Relaxed surfaces of Pb3SnTe4 (P4/mmm)

Miller indices refer to the conventional cell with roughly a = 4.6 Å, c = 13.0 Å. A slab's termination, or an adsorbate's site, needn't be the most stable one. Unless it was free, the lattice is the bulk crystal's, which may come from another functional.

A (001) slab (6 Pb, 2 Sn and 8 Te atoms), relaxed in r2SCAN+rVV10 with the first 8 atoms held:
16
Lattice="4.5635 0 0 0 4.5635 0 0 0 37.0467" pbc="T T F"
Pb 0 0 13.662
Te 2.282 2.282 13.662
Te 0 0 16.932
Pb 2.282 2.282 16.899
Sn 0 0 20.114
Te 2.282 2.282 20.114
Te 0 0 23.297
Pb 2.282 2.282 23.33
Te 2.282 2.282 7.203
Sn 0 0 7.381
Pb 2.282 2.282 10.285
Te 0 0 10.353
Te 2.282 2.282 26.611
Pb 0 0 26.692
Pb 2.282 2.282 29.668
Te 0 0 29.814
